Relaxed structures from a DFT study of a free-standing (101) film of 5 cation layers cut from tetragonal (P42/nmc) HfO2; indexed on a 3.6 × 3.6 × 5.2 Å cell, with 1 × (O replaced by 2 F) on each face per 45 Å² cell

They can include metastable forms, forms that only their symmetry keeps from distorting, and reference structures, such as a clean host or a free molecule. Many lattices were held, and may come from another functional. Learned potentials proposed many of the starting structures, and made any amorphous part.

A film (4 F, 20 Hf and 38 O atoms), relaxed in r2SCAN+rVV10:
62
Lattice="7.1306 0 0 3.5653 6.2695 0 0 0 29.9" pbc="T T F"
F 1.597 1.368 7.01
F 10.239 6.236 8.012
O 3.699 0.2 8.399
O 5.385 3.597 8.48
O 8.889 3.684 8.499
Hf 1.897 1.469 8.883
Hf 7.129 4.55 9.037
Hf 5.315 1.364 9.223
Hf 3.567 4.493 9.189
O 7.199 2.053 9.681
O 3.549 2.365 9.706
O 5.14 5.868 9.829
O 9.078 5.76 10.079
O 7.041 4.376 11.041
O 3.662 4.354 11.224
O 5.328 1.673 11.359
O 1.825 1.586 11.525
Hf 5.343 5.659 11.933
Hf 7.157 2.489 11.972
Hf 3.561 2.48 12.06
Hf 8.942 5.628 12.082
O 3.599 0.187 12.603
O 7.124 0.248 12.614
O 5.423 3.767 12.9
O 8.88 3.753 12.859
O 3.566 2.333 14.09
O 7.168 2.333 14.06
O 5.36 5.884 14.347
O 8.932 5.876 14.382
Hf 7.163 0.483 14.947
Hf 5.379 3.622 14.929
Hf 3.566 0.445 14.971
Hf 8.912 3.584 14.954
O 3.578 4.46 15.517
O 7.151 4.452 15.554
O 1.778 1.734 15.841
O 5.38 1.734 15.81
O 3.524 0.3 17
O 7.196 0.314 17.042
O 8.952 3.819 17.286
O 5.346 3.88 17.296
Hf 5.384 1.587 17.84
Hf 3.569 4.708 17.819
Hf 1.788 1.578 17.929
Hf 7.167 4.677 17.966
O 7.12 2.481 18.374
O 3.618 2.394 18.541
O 8.849 5.982 18.676
O 5.471 5.96 18.859
O 3.434 4.576 19.822
O 7.371 4.468 20.071
O 5.396 1.701 20.194
O 1.746 2.014 20.218
Hf 3.63 2.703 20.677
Hf 8.944 5.843 20.711
Hf 5.382 5.785 20.863
Hf 7.049 2.598 21.017
O 7.187 0.383 21.401
O 3.561 0.469 21.42
O 5.247 3.866 21.502
F 9.402 4.099 21.887
F 7.35 2.697 22.89

A film (4 F, 20 Hf and 38 O atoms), relaxed in r2SCAN+rVV10:
62
Lattice="7.1306 0 0 3.5653 6.2695 0 0 0 30.6" pbc="T T F"
F 1.867 2.068 6.978
F 4.253 1.557 8.078
O 7.203 0.796 8.63
O 9.375 4.196 8.688
Hf 2.118 1.95 8.856
O 5.585 3.848 8.878
Hf 4.003 5.184 9.216
O 6.007 6.249 9.243
Hf 5.68 1.883 9.513
Hf 7.444 4.79 9.458
O 7.67 2.801 10.052
O 8.731 6.203 10.172
O 3.66 2.476 10.325
O 4.026 5.463 11.167
O 6.99 4.81 11.52
O 5.826 1.827 11.65
Hf 9.189 5.941 12.136
O 1.798 1.515 12.164
Hf 3.678 2.495 12.319
Hf 7.463 2.914 12.282
O 9.323 3.965 12.439
Hf 5.483 5.828 12.63
O 3.975 0.535 13.1
O 5.09 3.79 13.145
O 7.091 0.121 13.5
O 7.411 3.15 14.269
O 3.3 2.56 14.667
O 5.71 5.719 14.714
Hf 5.423 3.59 15.172
O 8.731 5.475 15.278
Hf 3.693 0.666 15.399
Hf 7.063 0.179 15.516
O 5.596 1.63 15.542
Hf 8.851 3.514 15.708
O 1.432 1.423 16.236
O 3.838 4.509 16.229
O 6.877 3.989 16.602
O 3.71 0.859 17.393
O 6.696 0.244 17.743
O 1.959 3.406 17.808
Hf 1.719 1.274 18.297
O 4.992 3.151 18.436
Hf 3.537 4.601 18.453
Hf 6.905 4.096 18.606
O 5.441 5.584 18.647
Hf 5.167 1.19 18.857
O 7.232 2.163 19.326
O 8.354 5.387 19.343
O 3.156 1.691 19.739
O 3.511 4.876 20.431
O 6.56 4.191 20.844
O 5.394 1.044 20.95
Hf 8.573 5.235 21.406
O 1.194 0.848 21.621
Hf 3.17 1.822 21.704
Hf 6.881 2.293 21.713
O 8.806 3.277 21.832
Hf 4.942 5.092 21.815
O 4.612 3.153 22.34
O 6.988 6.152 22.366
F 10.123 5.494 22.811
F 6.873 2.284 23.622
